Relaxed crystal structures

MoCo2 (Cmcm), relaxed in r2SCAN:
{"group": "Cmcm", "cell": {"a": 2.675, "b": 13.097, "c": 4.199}, "sites": [["Mo", "4c", 0, 0.1089, 0.25], ["Co", "4c", 0, 0.4414, 0.25], ["Co", "4c", 0, 0.7784, 0.25]]}

Pa2Mo (I4/mmm), relaxed in r2SCAN:
{"group": "I4/mmm", "cell": {"a": 3.527, "c": 10.192}, "sites": [["Pa", "4e", 0, 0, 0.3328], ["Mo", "2a", 0, 0, 0]]}
